Relaxed structures from a DFT study of CHCO adsorbed on Mo(110)

They can include metastable forms and reference structures, such as a clean host or a free molecule. Learned potentials proposed many of the starting structures, and made any amorphous part.

A slab (C2HMo64O), relaxed in rev-vdW-DF2 with the first 32 atoms held:
68
Lattice="10.9074 0 0 -3.6358 10.2836 0 0 0 22.5" pbc="T T F"
Mo 0 0 6
Mo 2.727 0 6
Mo 5.454 0 6
Mo 8.181 0 6
Mo -0.909 2.571 6
Mo 1.818 2.571 6
Mo 4.545 2.571 6
Mo 7.272 2.571 6
Mo -1.818 5.142 6
Mo 0.909 5.142 6
Mo 3.636 5.142 6
Mo 6.363 5.142 6
Mo -2.727 7.713 6
Mo 0 7.713 6
Mo 2.727 7.713 6
Mo 5.454 7.713 6
Mo 0.909 1.285 8.226
Mo 3.636 1.285 8.226
Mo 6.363 1.285 8.226
Mo 9.089 1.285 8.226
Mo 0 3.856 8.226
Mo 2.727 3.856 8.226
Mo 5.454 3.856 8.226
Mo 8.181 3.856 8.226
Mo -0.909 6.427 8.226
Mo 1.818 6.427 8.226
Mo 4.545 6.427 8.226
Mo 7.272 6.427 8.226
Mo -1.818 8.998 8.226
Mo 0.909 8.998 8.226
Mo 3.636 8.998 8.226
Mo 6.363 8.998 8.226
Mo 2.743 0.024 10.434
Mo 6.346 5.119 10.434
Mo -0.907 2.569 10.458
Mo 1.814 2.575 10.46
Mo 4.542 2.573 10.466
Mo 7.273 2.572 10.467
Mo 0.9 5.148 10.465
Mo 3.631 5.144 10.46
Mo 9.081 5.142 10.468
Mo -2.719 7.707 10.475
Mo -0.003 7.721 10.467
Mo 2.729 7.712 10.458
Mo 5.462 7.708 10.474
Mo -3.628 10.278 10.474
Mo 1.818 10.282 10.467
Mo 4.547 10.282 10.46
Mo 0.89 1.306 12.601
Mo 3.625 1.27 12.59
Mo 6.356 1.29 12.599
Mo 9.095 1.275 12.596
Mo 0.007 3.827 12.607
Mo 2.734 3.852 12.595
Mo 5.465 3.872 12.59
Mo 8.18 3.855 12.594
Mo 1.848 6.431 12.606
Mo 4.52 6.439 12.601
Mo 7.237 6.406 12.622
Mo -1.809 9.038 12.621
Mo 0.911 8.999 12.593
Mo 3.648 8.997 12.596
Mo -0.831 6.373 12.721
Mo 6.348 9.009 12.671
C -2.143 7.301 14.107
C 7.616 8.114 14.207
O -1.276 6.688 14.845
H 7.249 8.375 15.214

A slab (C2HMo64O), relaxed in rev-vdW-DF2 with the first 32 atoms held:
68
Lattice="10.9074 0 0 -3.6358 10.2836 0 0 0 22.5" pbc="T T F"
Mo 0 0 6
Mo 2.727 0 6
Mo 5.454 0 6
Mo 8.181 0 6
Mo -0.909 2.571 6
Mo 1.818 2.571 6
Mo 4.545 2.571 6
Mo 7.272 2.571 6
Mo -1.818 5.142 6
Mo 0.909 5.142 6
Mo 3.636 5.142 6
Mo 6.363 5.142 6
Mo -2.727 7.713 6
Mo 0 7.713 6
Mo 2.727 7.713 6
Mo 5.454 7.713 6
Mo 0.909 1.285 8.226
Mo 3.636 1.285 8.226
Mo 6.363 1.285 8.226
Mo 9.089 1.285 8.226
Mo 0 3.856 8.226
Mo 2.727 3.856 8.226
Mo 5.454 3.856 8.226
Mo 8.181 3.856 8.226
Mo -0.909 6.427 8.226
Mo 1.818 6.427 8.226
Mo 4.545 6.427 8.226
Mo 7.272 6.427 8.226
Mo -1.818 8.998 8.226
Mo 0.909 8.998 8.226
Mo 3.636 8.998 8.226
Mo 6.363 8.998 8.226
Mo 4.552 2.574 10.446
Mo 9.983 2.583 10.44
Mo 0.016 7.7 10.45
Mo 2.728 0.008 10.479
Mo 5.436 0.015 10.487
Mo 1.839 2.569 10.46
Mo 7.263 2.571 10.456
Mo -1.818 5.142 10.451
Mo 0.915 5.141 10.453
Mo 3.638 5.143 10.469
Mo 6.362 5.142 10.471
Mo 2.734 7.713 10.451
Mo 5.443 7.711 10.46
Mo 8.174 7.711 10.458
Mo 4.541 10.277 10.475
Mo 7.261 10.271 10.481
Mo 6.326 1.292 12.614
Mo 8.993 1.339 12.607
Mo 0.737 1.371 12.598
Mo -0.025 3.849 12.607
Mo 2.74 3.83 12.575
Mo 5.447 3.832 12.595
Mo 8.18 3.856 12.61
Mo -0.892 6.416 12.601
Mo 1.828 6.426 12.607
Mo 7.284 6.426 12.582
Mo 4.559 6.473 12.597
Mo -1.718 8.894 12.62
Mo 0.989 8.927 12.586
Mo 3.698 9.005 12.619
Mo 6.439 9.076 12.699
Mo 3.57 1.228 12.814
C 2.037 0.278 14.057
C -2.902 10.003 14.169
O 2.978 0.839 14.792
H -3.345 9.848 15.163

A slab (C2HMo64O), relaxed in rev-vdW-DF2 with the first 32 atoms held:
68
Lattice="10.9074 0 0 -3.6358 10.2836 0 0 0 22.5" pbc="T T F"
Mo 0 0 6
Mo 2.727 0 6
Mo 5.454 0 6
Mo 8.181 0 6
Mo -0.909 2.571 6
Mo 1.818 2.571 6
Mo 4.545 2.571 6
Mo 7.272 2.571 6
Mo -1.818 5.142 6
Mo 0.909 5.142 6
Mo 3.636 5.142 6
Mo 6.363 5.142 6
Mo -2.727 7.713 6
Mo 0 7.713 6
Mo 2.727 7.713 6
Mo 5.454 7.713 6
Mo 0.909 1.285 8.226
Mo 3.636 1.285 8.226
Mo 6.363 1.285 8.226
Mo 9.089 1.285 8.226
Mo 0 3.856 8.226
Mo 2.727 3.856 8.226
Mo 5.454 3.856 8.226
Mo 8.181 3.856 8.226
Mo -0.909 6.427 8.226
Mo 1.818 6.427 8.226
Mo 4.545 6.427 8.226
Mo 7.272 6.427 8.226
Mo -1.818 8.998 8.226
Mo 0.909 8.998 8.226
Mo 3.636 8.998 8.226
Mo 6.363 8.998 8.226
Mo 1.817 2.564 10.446
Mo 6.38 5.131 10.45
Mo -0.016 7.724 10.44
Mo 0 0.001 10.471
Mo 2.724 0.008 10.456
Mo 5.458 0.006 10.475
Mo 8.179 0.011 10.46
Mo 4.524 2.583 10.487
Mo 7.274 2.564 10.451
Mo 9.998 2.568 10.469
Mo -1.815 5.137 10.453
Mo 0.917 5.122 10.459
Mo 3.628 5.138 10.478
Mo -2.727 7.713 10.451
Mo 2.735 7.727 10.481
Mo 5.453 7.719 10.458
Mo 6.377 1.224 12.619
Mo 0.929 1.3 12.595
Mo 3.618 1.317 12.614
Mo 9.051 1.257 12.597
Mo 5.547 3.804 12.587
Mo 8.185 3.847 12.607
Mo 0.03 3.853 12.575
Mo 4.676 6.368 12.62
Mo 7.288 6.415 12.601
Mo -0.91 6.453 12.606
Mo 1.68 6.561 12.598
Mo -1.818 8.999 12.61
Mo 6.368 8.988 12.582
Mo 0.826 9.071 12.607
Mo 3.588 8.9 12.699
Mo 2.758 3.938 12.812
C 3.144 5.698 14.057
C 3.237 7.113 14.169
O 2.93 4.623 14.792
H 3.237 7.581 15.164

A slab (C2HMo64O), relaxed in rev-vdW-DF2 with the first 32 atoms held:
68
Lattice="10.9074 0 0 -3.6358 10.2836 0 0 0 22.5" pbc="T T F"
Mo 0 0 6
Mo 2.727 0 6
Mo 5.454 0 6
Mo 8.181 0 6
Mo -0.909 2.571 6
Mo 1.818 2.571 6
Mo 4.545 2.571 6
Mo 7.272 2.571 6
Mo -1.818 5.142 6
Mo 0.909 5.142 6
Mo 3.636 5.142 6
Mo 6.363 5.142 6
Mo -2.727 7.713 6
Mo 0 7.713 6
Mo 2.727 7.713 6
Mo 5.454 7.713 6
Mo 0.909 1.285 8.226
Mo 3.636 1.285 8.226
Mo 6.363 1.285 8.226
Mo 9.089 1.285 8.226
Mo 0 3.856 8.226
Mo 2.727 3.856 8.226
Mo 5.454 3.856 8.226
Mo 8.181 3.856 8.226
Mo -0.909 6.427 8.226
Mo 1.818 6.427 8.226
Mo 4.545 6.427 8.226
Mo 7.272 6.427 8.226
Mo -1.818 8.998 8.226
Mo 0.909 8.998 8.226
Mo 3.636 8.998 8.226
Mo 6.363 8.998 8.226
Mo 2.711 0.011 10.44
Mo 0.909 5.135 10.446
Mo 5.471 7.702 10.45
Mo 0 0 10.451
Mo 5.462 0.014 10.481
Mo 8.18 0.007 10.458
Mo -0.909 2.572 10.471
Mo 1.816 2.579 10.456
Mo 4.55 2.577 10.475
Mo 7.27 2.582 10.46
Mo 6.365 5.135 10.451
Mo 9.089 5.139 10.469
Mo 3.616 5.154 10.488
Mo -2.724 7.708 10.454
Mo 0.009 7.693 10.46
Mo 2.72 7.709 10.478
Mo 0.909 1.286 12.61
Mo 9.095 1.275 12.582
Mo 3.554 1.358 12.607
Mo 5.468 3.795 12.619
Mo 8.142 3.828 12.597
Mo 0.02 3.871 12.595
Mo 2.709 3.887 12.614
Mo -0.879 6.424 12.575
Mo 4.638 6.375 12.586
Mo 7.276 6.418 12.607
Mo 3.767 8.938 12.62
Mo -1.82 9.024 12.607
Mo 6.379 8.986 12.601
Mo 0.77 9.132 12.598
Mo 6.315 1.187 12.699
Mo 1.85 6.509 12.813
C 2.234 8.269 14.056
C 2.328 9.685 14.168
O 2.019 7.195 14.792
H 2.328 10.151 15.164
